Relaxed structures: MgS0.625Te0.375/MgS0.5Se0.5 on InP(001)

Each layer is strained to the substrate's lattice, and an alloy is one quasirandom cell.

A superlattice of the two layers (Mg48S31Se10Te7), relaxed in r2SCAN:
96
Lattice="8.3226 0 0 0 8.3226 0 0 0 34.8945" pbc="T T T"
Mg 8.31 0.041 0.768
Mg -0.001 4.117 0.803
Mg 4.172 0.055 0.88
Mg 4.163 4.1 0.916
S 2.038 0.045 2.145
S 6.284 0.045 2.168
S 2.039 4.116 2.229
S 6.284 4.115 2.235
Mg 1.931 6.277 3.469
Mg 6.391 6.273 3.478
Mg 2.059 2.035 3.63
Mg 6.264 2.039 3.638
S 0.002 2.007 5.018
S 4.159 1.992 4.99
S 0.002 6.323 4.999
Te 4.159 6.346 5.065
Mg 0.002 4.17 6.225
Mg 4.16 3.968 6.404
Mg 0 0.011 6.549
Mg 4.161 0.225 6.758
S 2.02 0.075 8.065
S 6.303 0.075 8.065
Te 2.022 4.099 8.078
Te 6.3 4.098 8.077
Mg 2.088 6.427 9.54
Mg 6.235 6.426 9.541
Mg 1.893 1.903 9.75
Mg 6.429 1.902 9.751
S 0.001 2.023 11.325
Te 4.16 2.035 11.323
Te 0.001 6.284 11.323
Te 4.16 6.272 11.345
Mg 0.006 0.179 12.949
Mg 0.001 3.969 12.855
Mg 4.159 4.14 13.092
Mg 4.155 0.005 13.165
S 6.317 4.088 14.344
S 2.008 0.064 14.413
S 6.314 0.062 14.39
S 2.004 4.089 14.35
Mg 1.872 6.223 15.632
Mg 6.447 6.23 15.613
Mg 6.255 2.079 15.83
Mg 2.067 2.092 15.851
Te 4.168 6.242 17.135
S 4.171 2.072 17.199
S 8.312 2.077 17.21
S 8.311 6.242 17.205
Mg 8.32 0.015 18.594
Mg 8.265 4.145 18.564
Mg 4.161 0.146 18.746
Mg 4.22 4.01 18.716
S 2.038 0.039 20.037
S 6.284 0.037 20.031
Se 2.038 4.123 20.076
S 6.287 4.121 20.057
Mg 2.021 6.32 21.435
Mg 6.301 6.25 21.356
Mg 2.05 2.002 21.536
Mg 6.28 2.069 21.458
S 4.188 2.053 22.818
Se 4.187 6.268 22.832
S 8.296 6.268 22.824
S 8.299 2.053 22.876
Mg 4.167 4.089 24.228
Mg 8.318 4.171 24.172
Mg 8.253 8.311 24.248
Mg 4.233 0.071 24.303
Se 2.063 0.02 25.708
S 6.262 0.021 25.713
Se 2.062 4.139 25.711
Se 6.262 4.14 25.717
Mg 6.244 6.312 27.125
Mg 6.313 2.009 27.193
Mg 2.08 6.244 27.197
Mg 2.012 2.076 27.265
Se 4.186 2.052 28.669
S 8.299 2.053 28.674
Se 4.187 6.269 28.672
Se 8.299 6.269 28.678
Mg 8.246 4.092 30.076
Mg 4.238 4.16 30.141
Mg 4.166 0 30.229
Mg 8.318 0.069 30.164
Se 2.061 4.144 31.521
S 2.062 0.019 31.56
S 6.262 0.018 31.568
S 6.263 4.142 31.551
Mg 6.316 6.236 32.9
Mg 2.008 6.291 32.948
Mg 2.1 2.034 32.998
Mg 6.226 2.085 32.952
S 8.312 2.087 34.298
S 4.174 2.084 34.356
Se 4.174 6.233 34.352
S 8.31 6.237 34.361
